Relaxed structures: R-3m NiBr2(0001) on Fd-3m Si(110)

11 cells of NiBr2(0001) on 6 of Si(110), with [14-50] along [1-1-1]; the film is strained by +2.7% and −3.6% in the plane and +0.5% along its normal. The learned potential PET-MAD placed the film on the substrate, for up to three pairs of terminations. DFT then relaxed up to 6 Å on each side of the interface, with the rest of the substrate held and the rest of the film rigid, and the same atoms of each slab alone.

The interface (66 Br, 12 H, 33 Ni and 144 Si atoms), relaxed in r2SCAN+rVV10:
255
Lattice="7.6806 5.431 0 -7.6806 10.862 0 0 0 56" pbc="T T F"
H 0.008 2.223 7.563
H -1.909 4.58 7.563
H 1.932 4.58 7.563
H 5.772 4.58 7.563
H -3.832 7.654 7.563
H 0.008 7.654 7.563
H 3.848 7.654 7.563
H -5.749 10.012 7.563
H -1.909 10.011 7.563
H 1.932 10.011 7.563
H -3.832 13.085 7.563
H 0.008 13.085 7.563
Si 0.008 1.355 8.78
Si -1.913 5.451 8.779
Si 1.927 5.451 8.779
Si 5.768 5.451 8.779
Si -3.832 6.786 8.78
Si 0.008 6.786 8.78
Si 3.849 6.786 8.78
Si -5.753 10.882 8.779
Si -1.913 10.882 8.779
Si 1.928 10.882 8.779
Si -3.832 12.217 8.78
Si 0.008 12.217 8.78
Si 0.006 2.723 10.679
Si 3.846 2.723 10.679
Si -1.913 4.077 10.678
Si 1.927 4.077 10.678
Si 5.767 4.077 10.678
Si -3.834 8.154 10.679
Si 0.006 8.154 10.679
Si 3.846 8.154 10.679
Si -5.754 9.508 10.678
Si -1.914 9.508 10.678
Si 1.927 9.508 10.678
Si 0.006 13.585 10.679
Si 0.004 1.359 12.592
Si -1.918 5.435 12.593
Si 1.922 5.435 12.593
Si 5.763 5.435 12.593
Si -3.836 6.79 12.592
Si 0.004 6.79 12.592
Si 3.844 6.79 12.592
Si -5.758 10.866 12.593
Si -1.918 10.866 12.593
Si 1.922 10.866 12.593
Si -3.836 12.221 12.592
Si 0.004 12.221 12.592
Si 0 2.716 14.506
Si 3.84 2.716 14.506
Si -1.92 4.073 14.506
Si 1.92 4.073 14.506
Si 5.76 4.073 14.506
Si -3.84 8.147 14.506
Si 0 8.146 14.506
Si 3.84 8.146 14.506
Si -5.76 9.504 14.506
Si -1.92 9.504 14.506
Si 1.92 9.504 14.506
Si 0 13.578 14.506
Si 0 1.358 16.426
Si -1.92 5.431 16.426
Si 1.92 5.431 16.426
Si 5.76 5.431 16.426
Si -3.84 6.789 16.426
Si 0 6.789 16.426
Si 3.84 6.789 16.426
Si -5.76 10.862 16.426
Si -1.92 10.862 16.426
Si 1.92 10.862 16.426
Si -3.84 12.22 16.426
Si 0 12.22 16.426
Si 0 2.716 18.347
Si 3.84 2.715 18.347
Si -1.92 4.073 18.347
Si 1.92 4.073 18.347
Si 5.76 4.073 18.347
Si -3.84 8.147 18.347
Si 0 8.146 18.347
Si 3.84 8.146 18.347
Si -5.76 9.504 18.347
Si -1.92 9.504 18.347
Si 1.92 9.504 18.347
Si 0 13.578 18.347
Si 0 1.358 20.267
Si -1.92 5.431 20.267
Si 1.92 5.431 20.267
Si 5.76 5.431 20.267
Si -3.84 6.789 20.267
Si 0 6.789 20.267
Si 3.84 6.789 20.267
Si -5.76 10.862 20.267
Si -1.92 10.862 20.267
Si 1.92 10.862 20.267
Si -3.84 12.22 20.267
Si 0 12.22 20.267
Si 0 2.716 22.187
Si 3.84 2.715 22.187
Si -1.92 4.073 22.187
Si 1.92 4.073 22.187
Si 5.76 4.073 22.187
Si -3.84 8.147 22.187
Si 0 8.146 22.187
Si 3.84 8.146 22.187
Si -5.76 9.504 22.187
Si -1.92 9.504 22.187
Si 1.92 9.504 22.187
Si 0 13.578 22.187
Si 0 1.358 24.107
Si -1.92 5.431 24.107
Si 1.92 5.431 24.107
Si 5.76 5.431 24.107
Si -3.84 6.789 24.107
Si 0 6.789 24.107
Si 3.84 6.789 24.107
Si -5.76 10.862 24.107
Si -1.92 10.862 24.107
Si 1.92 10.862 24.107
Si -3.84 12.22 24.107
Si 0 12.22 24.107
Si -0.004 2.708 26.041
Si -1.925 4.066 26.03
Si 1.917 4.067 26.031
Si -3.839 8.137 26.044
Si 0.001 8.133 26.048
Si 3.84 8.131 26.049
Si -5.76 9.5 26.031
Si -1.918 9.497 26.032
Si 1.919 9.495 26.031
Si -3.842 13.569 26.043
Si 0.002 13.572 26.04
Si -1.921 14.928 26.028
Si 5.763 5.475 27.948
Si -5.767 10.918 27.945
Si -1.918 10.924 27.942
Si 1.915 10.92 27.942
Si -0.004 1.398 28.002
Si -1.922 5.478 27.951
Si 1.915 5.471 27.954
Si -3.842 6.82 28.005
Si -0.002 6.821 28.012
Si 3.838 6.809 28.008
Si -3.843 12.254 28
Si 0 12.268 28.002
Si -1.925 3.682 29.397
Si 1.908 3.674 29.402
Si -5.791 9.122 29.388
Si -1.932 9.131 29.386
Si 1.899 9.128 29.39
Si -1.927 14.539 29.394
Si -0.008 2.542 30.092
Si -3.856 8.01 30.06
Si -0.017 8 30.078
Si 3.824 8 30.064
Si -3.842 13.407 30.081
Si -0.008 13.405 30.094
Br 2.646 3.33 33.387
Br -0.839 3.826 33.382
Br 4.762 6.27 33.369
Br 1.277 6.768 33.376
Br -2.217 7.267 33.379
Br 3.358 9.747 33.37
Br -0.131 10.234 33.359
Br -3.622 10.72 33.354
Br -7.113 11.207 33.36
Br 1.962 13.194 33.382
Br -1.542 13.693 33.387
Ni -1.053 1.678 34.795
Ni 4.529 4.154 34.816
Ni 1.038 4.651 34.82
Ni -2.452 5.146 34.814
Ni 3.141 7.606 34.798
Ni -0.349 8.102 34.799
Ni -3.843 8.596 34.8
Ni 1.738 11.066 34.804
Ni -1.755 11.554 34.796
Ni -5.245 12.045 34.793
Ni 0.342 14.52 34.806
Br 0.816 2.51 36.223
Br 6.406 4.989 36.23
Br 2.914 5.486 36.236
Br -0.579 5.981 36.236
Br -4.073 6.471 36.232
Br 5.01 8.441 36.224
Br 1.522 8.939 36.223
Br -1.969 9.432 36.221
Br -5.462 9.925 36.223
Br 0.114 12.388 36.226
Br -3.377 12.877 36.224
Br -1.1 1.625 39.48
Br 4.486 4.094 39.48
Br 0.995 4.587 39.48
Br -2.496 5.081 39.48
Br 3.09 7.55 39.48
Br -0.402 8.043 39.48
Br -3.893 8.537 39.48
Br 1.693 11.006 39.48
Br -1.798 11.499 39.48
Br -5.289 11.993 39.48
Br 0.297 14.462 39.48
Ni 0.762 2.448 40.906
Ni 6.348 4.917 40.906
Ni 2.857 5.41 40.906
Ni -0.634 5.904 40.906
Ni -4.125 6.398 40.906
Ni 4.952 8.373 40.906
Ni 1.46 8.866 40.906
Ni -2.031 9.36 40.906
Ni -5.522 9.854 40.906
Ni 0.064 12.322 40.906
Ni -3.427 12.816 40.906
Br 2.624 3.271 42.332
Br -0.867 3.764 42.332
Br 4.719 6.233 42.332
Br 1.228 6.727 42.332
Br -2.264 7.221 42.332
Br 3.322 9.689 42.332
Br -0.169 10.183 42.332
Br -3.66 10.677 42.332
Br -7.151 11.17 42.332
Br 1.926 13.145 42.332
Br -1.565 13.639 42.332
Br 0.762 2.448 45.581
Br 6.348 4.917 45.581
Br 2.857 5.41 45.581
Br -0.634 5.904 45.581
Br -4.125 6.398 45.581
Br 4.952 8.373 45.581
Br 1.46 8.866 45.581
Br -2.031 9.36 45.581
Br -5.522 9.854 45.581
Br 0.064 12.322 45.581
Br -3.427 12.816 45.581
Ni 2.624 3.271 47.007
Ni -0.867 3.764 47.007
Ni 4.719 6.233 47.007
Ni 1.228 6.727 47.007
Ni -2.264 7.221 47.007
Ni 3.322 9.689 47.007
Ni -0.169 10.183 47.007
Ni -3.66 10.677 47.007
Ni -7.151 11.17 47.007
Ni 1.926 13.145 47.007
Ni -1.565 13.639 47.007
Br -1.1 1.625 48.433
Br 4.486 4.094 48.433
Br 0.995 4.587 48.433
Br -2.496 5.081 48.433
Br 3.09 7.55 48.433
Br -0.402 8.043 48.433
Br -3.893 8.537 48.433
Br 1.693 11.006 48.433
Br -1.798 11.499 48.433
Br -5.289 11.993 48.433
Br 0.297 14.462 48.433

The strained slab of R-3m NiBr2(0001) alone (66 Br and 33 Ni atoms), relaxed in r2SCAN+rVV10:
99
Lattice="7.6806 5.431 0 -7.6806 10.862 0 0 0 28.8" pbc="T T F"
Br 2.67 3.327 6.872
Br -0.822 3.821 6.872
Br 4.764 6.29 6.872
Br 1.273 6.783 6.872
Br -2.218 7.277 6.872
Br 3.368 9.746 6.872
Br -0.123 10.239 6.872
Br -3.615 10.733 6.872
Br -7.106 11.227 6.872
Br 1.971 13.202 6.872
Br -1.52 13.696 6.872
Ni -1.054 1.682 8.298
Ni 4.532 4.15 8.298
Ni 1.04 4.644 8.298
Ni -2.451 5.138 8.298
Ni 3.135 7.606 8.298
Ni -0.356 8.1 8.298
Ni -3.847 8.594 8.298
Ni 1.739 11.062 8.298
Ni -1.753 11.556 8.298
Ni -5.244 12.05 8.298
Ni 0.342 14.519 8.298
Br 0.808 2.504 9.725
Br 6.394 4.973 9.725
Br 2.902 5.467 9.725
Br -0.589 5.96 9.725
Br -4.08 6.454 9.725
Br 4.997 8.429 9.725
Br 1.506 8.923 9.725
Br -1.985 9.417 9.725
Br -5.476 9.91 9.725
Br 0.11 12.379 9.725
Br -3.382 12.873 9.725
Br -1.054 1.682 12.974
Br 4.532 4.15 12.974
Br 1.04 4.644 12.974
Br -2.451 5.138 12.974
Br 3.135 7.606 12.974
Br -0.356 8.1 12.974
Br -3.847 8.594 12.974
Br 1.739 11.062 12.974
Br -1.753 11.556 12.974
Br -5.244 12.05 12.974
Br 0.342 14.519 12.974
Ni 0.808 2.504 14.4
Ni 6.394 4.973 14.4
Ni 2.902 5.467 14.4
Ni -0.589 5.96 14.4
Ni -4.08 6.454 14.4
Ni 4.997 8.429 14.4
Ni 1.506 8.923 14.4
Ni -1.985 9.417 14.4
Ni -5.476 9.91 14.4
Ni 0.11 12.379 14.4
Ni -3.382 12.873 14.4
Br 2.67 3.327 15.826
Br -0.822 3.821 15.826
Br 4.764 6.29 15.826
Br 1.273 6.783 15.826
Br -2.218 7.277 15.826
Br 3.368 9.746 15.826
Br -0.123 10.239 15.826
Br -3.615 10.733 15.826
Br -7.106 11.227 15.826
Br 1.971 13.202 15.826
Br -1.52 13.696 15.826
Br 0.808 2.504 19.076
Br 6.394 4.973 19.076
Br 2.902 5.467 19.076
Br -0.589 5.96 19.076
Br -4.08 6.454 19.076
Br 4.997 8.429 19.076
Br 1.506 8.923 19.076
Br -1.985 9.417 19.076
Br -5.476 9.91 19.076
Br 0.11 12.379 19.076
Br -3.382 12.873 19.076
Ni 2.67 3.327 20.502
Ni -0.822 3.821 20.502
Ni 4.764 6.29 20.502
Ni 1.273 6.783 20.502
Ni -2.218 7.277 20.502
Ni 3.368 9.746 20.502
Ni -0.123 10.239 20.502
Ni -3.615 10.733 20.502
Ni -7.106 11.227 20.502
Ni 1.971 13.202 20.502
Ni -1.52 13.696 20.502
Br -1.054 1.682 21.928
Br 4.532 4.15 21.928
Br 1.04 4.644 21.928
Br -2.451 5.138 21.928
Br 3.135 7.606 21.928
Br -0.356 8.1 21.928
Br -3.847 8.594 21.928
Br 1.739 11.062 21.928
Br -1.753 11.556 21.928
Br -5.244 12.05 21.928
Br 0.342 14.519 21.928
